Relaxed structures from a DFT study of an adlayer of atomic Cl on Sc/Si-terminated ScSi(010) (axes c < a < b)

They can include metastable forms and reference structures, such as a clean host or a free molecule. Learned potentials proposed many of the starting structures, and made any amorphous part.

A slab (Cl13Sc32Si32), relaxed in rev-vdW-DF2 with the first 32 atoms held:
77
Lattice="10.8048 0 0 -0.896 10.7675 0 0 0 22.5" pbc="T T F"
Sc 0.619 0.673 6
Sc 6.022 0.673 6
Sc 3.096 3.365 6
Sc 8.499 3.365 6
Sc 0.171 6.057 6
Sc 5.574 6.057 6
Sc 2.648 8.749 6
Sc 8.051 8.749 6
Si 3.321 0.673 6.562
Si 8.723 0.673 6.562
Si 0.395 3.365 6.562
Si 5.798 3.365 6.562
Si 2.873 6.057 6.562
Si 8.275 6.057 6.562
Si -0.053 8.749 6.562
Si 5.35 8.749 6.562
Si 4.559 2.019 8.182
Si 9.961 2.019 8.182
Si 1.634 4.711 8.182
Si 7.036 4.711 8.182
Si 4.111 7.403 8.182
Si 9.514 7.403 8.182
Si 1.186 10.095 8.182
Si 6.588 10.095 8.182
Sc 1.858 2.019 8.744
Sc 7.26 2.019 8.744
Sc 4.335 4.711 8.744
Sc 9.738 4.711 8.744
Sc 1.41 7.403 8.744
Sc 6.812 7.403 8.744
Sc 3.887 10.095 8.744
Sc 9.289 10.095 8.744
Sc 4.561 2.022 10.994
Sc 9.946 2.021 10.971
Sc 1.658 4.727 10.995
Sc 7.053 4.692 10.986
Sc 4.094 7.391 11.005
Sc 9.53 7.413 11.018
Sc 1.156 10.105 10.982
Sc 6.58 10.089 10.985
Si 4.38 4.711 11.333
Si 9.743 4.718 11.366
Si 3.864 10.104 11.407
Si 9.276 10.09 11.411
Si 1.827 2.036 11.564
Si 7.268 2.021 11.604
Si 1.384 7.397 11.587
Si 6.809 7.378 11.571
Si 6.007 0.552 13.014
Si 0.388 0.695 13.049
Si 8.698 3.411 13.028
Si 3.152 3.54 12.964
Si 5.48 5.948 13.012
Si 2.693 8.805 12.993
Si 8.079 8.827 13.039
Si 0.178 5.831 13.073
Sc 3.256 0.68 13.913
Sc 8.319 5.998 13.89
Sc 5.639 3.228 14.114
Sc 5.243 8.6 14.114
Sc -0.029 8.955 14.086
Cl 1.661 2.618 14.96
Sc 8.843 0.098 15.077
Sc 2.633 5.303 15.22
Cl 6.796 7.114 15.418
Cl 0.81 7.106 15.459
Cl 7.644 2.358 15.56
Sc 10.179 3.409 15.561
Cl 4.593 1.549 15.749
Cl 1.355 10.235 15.778
Cl 3.747 7.531 15.857
Cl 4.804 4.547 16.108
Cl 9.236 9.09 16.114
Cl 5.966 10.003 16.141
Cl 8.945 5.293 16.295
Cl 10.173 1.373 16.888
Cl 1.23 4.555 17.135

A slab (Cl13Sc32Si32), relaxed in rev-vdW-DF2 with the first 32 atoms held:
77
Lattice="10.8048 0 0 -0.896 10.7675 0 0 0 22.5" pbc="T T F"
Sc 0.619 0.673 6
Sc 6.022 0.673 6
Sc 3.096 3.365 6
Sc 8.499 3.365 6
Sc 0.171 6.057 6
Sc 5.574 6.057 6
Sc 2.648 8.749 6
Sc 8.051 8.749 6
Si 3.321 0.673 6.562
Si 8.723 0.673 6.562
Si 0.395 3.365 6.562
Si 5.798 3.365 6.562
Si 2.873 6.057 6.562
Si 8.275 6.057 6.562
Si -0.053 8.749 6.562
Si 5.35 8.749 6.562
Si 4.559 2.019 8.182
Si 9.961 2.019 8.182
Si 1.634 4.711 8.182
Si 7.036 4.711 8.182
Si 4.111 7.403 8.182
Si 9.514 7.403 8.182
Si 1.186 10.095 8.182
Si 6.588 10.095 8.182
Sc 1.858 2.019 8.744
Sc 7.26 2.019 8.744
Sc 4.335 4.711 8.744
Sc 9.738 4.711 8.744
Sc 1.41 7.403 8.744
Sc 6.812 7.403 8.744
Sc 3.887 10.095 8.744
Sc 9.289 10.095 8.744
Sc 4.556 2.025 10.96
Sc 9.942 2.001 10.972
Sc 7.053 4.695 11.012
Sc 1.663 4.768 10.967
Sc 4.094 7.404 10.952
Sc 9.509 7.381 11.009
Sc 1.185 10.14 10.971
Sc 6.606 10.084 10.951
Si 1.809 2.071 11.429
Si 3.926 10.087 11.4
Si 4.357 4.734 11.503
Si 9.763 4.671 11.491
Si 6.758 7.377 11.471
Si 1.433 7.469 11.519
Si 9.282 10.089 11.505
Si 7.269 2 11.559
Si 3.122 3.324 12.942
Si 0.652 0.682 12.986
Si 5.928 0.66 13.009
Si 0.179 6.077 12.961
Si 8.045 8.64 12.976
Si 2.638 8.949 13.012
Si 8.521 3.367 13.061
Si 5.649 5.984 13.068
Sc 5.29 8.741 13.902
Sc 8.742 0.486 13.999
Sc 3.259 0.804 14.105
Sc 0.693 3.473 14.146
Sc 2.858 6.322 14.084
Sc 9.665 7.458 14.929
Cl 5.458 3.043 15.148
Sc 7.494 4.382 15.514
Cl 9.493 9.866 15.525
Cl 1.172 7.818 15.555
Cl 1.496 1.772 15.767
Cl 2.362 4.736 15.806
Cl 9.972 4.918 15.844
Cl 4.285 7.493 15.798
Cl 6.353 10.044 15.845
Cl 7.502 6.834 16.022
Cl 8.646 2.005 16.105
Cl 4.188 0.226 16.407
Sc 6.293 1.417 17.022
Cl 6.803 3.843 17.85
Cl 6.455 0.596 19.127

A slab (Cl13Sc32Si32), relaxed in rev-vdW-DF2 with the first 32 atoms held:
77
Lattice="10.8048 0 0 -0.896 10.7675 0 0 0 22.5" pbc="T T F"
Sc 0.619 0.673 6
Sc 6.022 0.673 6
Sc 3.096 3.365 6
Sc 8.499 3.365 6
Sc 0.171 6.057 6
Sc 5.574 6.057 6
Sc 2.648 8.749 6
Sc 8.051 8.749 6
Si 3.321 0.673 6.562
Si 8.723 0.673 6.562
Si 0.395 3.365 6.562
Si 5.798 3.365 6.562
Si 2.873 6.057 6.562
Si 8.275 6.057 6.562
Si -0.053 8.749 6.562
Si 5.35 8.749 6.562
Si 4.559 2.019 8.182
Si 9.961 2.019 8.182
Si 1.634 4.711 8.182
Si 7.036 4.711 8.182
Si 4.111 7.403 8.182
Si 9.514 7.403 8.182
Si 1.186 10.095 8.182
Si 6.588 10.095 8.182
Sc 1.858 2.019 8.744
Sc 7.26 2.019 8.744
Sc 4.335 4.711 8.744
Sc 9.738 4.711 8.744
Sc 1.41 7.403 8.744
Sc 6.812 7.403 8.744
Sc 3.887 10.095 8.744
Sc 9.289 10.095 8.744
Sc 4.566 2.024 10.968
Sc 9.951 2.038 10.977
Sc 1.625 4.72 10.992
Sc 7 4.677 10.988
Sc 4.12 7.394 10.992
Sc 9.55 7.437 10.989
Sc 1.178 10.09 10.969
Sc 6.599 10.076 10.977
Si 1.867 2.017 11.429
Si 3.877 10.097 11.429
Si 7.25 1.985 11.527
Si 4.32 4.7 11.501
Si 9.698 4.724 11.468
Si 1.425 7.414 11.502
Si 6.852 7.389 11.468
Si 9.299 10.129 11.528
Si 6.054 0.519 13.016
Si 0.586 0.828 13.017
Si 3.037 3.348 13.009
Si 8.516 3.319 13.02
Si 0.166 6.062 13
Si 5.579 6.052 12.999
Si 2.709 8.766 13.01
Si 8.031 8.794 13.019
Sc 3.32 0.673 13.9
Sc 8.274 6.058 13.899
Sc 5.768 3.094 14.166
Sc -0.024 9.021 14.165
Sc 0.287 3.47 14.252
Sc 5.457 8.644 14.253
Sc 2.872 6.057 14.486
Cl 4.872 4.829 15.596
Cl 0.872 7.286 15.594
Cl 9.5 4.964 15.676
Cl 7.05 7.152 15.678
Cl 4.358 1.779 15.78
Cl 1.384 10.336 15.781
Cl 7.378 2.616 16.042
Cl 1.856 4.372 15.979
Cl 3.887 7.743 15.98
Cl 9.164 9.508 16.03
Cl -0.094 1.974 16.233
Cl 5.835 10.145 16.23
Sc 8.72 0.677 16.801
Cl 8.72 0.675 19.058

A slab (Cl13Sc32Si32), relaxed in rev-vdW-DF2 with the first 32 atoms held:
77
Lattice="10.8048 0 0 -0.896 10.7675 0 0 0 22.5" pbc="T T F"
Sc 0.619 0.673 6
Sc 6.022 0.673 6
Sc 3.096 3.365 6
Sc 8.499 3.365 6
Sc 0.171 6.057 6
Sc 5.574 6.057 6
Sc 2.648 8.749 6
Sc 8.051 8.749 6
Si 3.321 0.673 6.562
Si 8.723 0.673 6.562
Si 0.395 3.365 6.562
Si 5.798 3.365 6.562
Si 2.873 6.057 6.562
Si 8.275 6.057 6.562
Si -0.053 8.749 6.562
Si 5.35 8.749 6.562
Si 4.559 2.019 8.182
Si 9.961 2.019 8.182
Si 1.634 4.711 8.182
Si 7.036 4.711 8.182
Si 4.111 7.403 8.182
Si 9.514 7.403 8.182
Si 1.186 10.095 8.182
Si 6.588 10.095 8.182
Sc 1.858 2.019 8.744
Sc 7.26 2.019 8.744
Sc 4.335 4.711 8.744
Sc 9.738 4.711 8.744
Sc 1.41 7.403 8.744
Sc 6.812 7.403 8.744
Sc 3.887 10.095 8.744
Sc 9.289 10.095 8.744
Sc 4.548 2.003 11.005
Sc 9.963 2.023 10.993
Sc 1.611 4.726 10.986
Sc 7.029 4.703 10.985
Sc 4.12 7.421 11.017
Sc 9.515 7.39 10.971
Sc 1.198 10.121 10.995
Sc 6.6 10.068 10.983
Si 1.855 2.063 11.332
Si 7.271 1.998 11.406
Si 1.415 7.409 11.365
Si 6.809 7.39 11.413
Si 4.31 4.707 11.571
Si 9.737 4.721 11.603
Si 3.883 10.07 11.584
Si 9.307 10.068 11.564
Si 0.789 0.746 12.965
Si 6.072 0.725 12.992
Si 2.993 3.264 13.013
Si 8.378 3.343 13.014
Si 5.647 6.092 13.038
Si 0.197 6.263 13.028
Si 8.092 8.524 13.049
Si 2.426 8.739 13.07
Sc 8.734 0.611 13.915
Sc 2.807 6.097 13.888
Sc 0.269 3.202 14.112
Sc 5.657 3.251 14.118
Sc 5.553 8.794 14.08
Cl 9.898 9.954 14.96
Sc 7.692 6.138 15.073
Sc 2.591 0.39 15.219
Cl 4.047 4.678 15.419
Cl 3.639 9.485 15.447
Cl 10.044 5.128 15.561
Sc 0.073 7.743 15.561
Cl 9.489 2.019 15.748
Cl 6.71 10.282 15.779
Cl 4.718 1.678 15.867
Cl 1.652 2.484 16.11
Cl 6.998 4.094 16.142
Cl 5.814 7.274 16.11
Cl 2.058 6.675 16.291
Cl 8.849 7.569 16.887
Cl 1.067 9.695 17.132
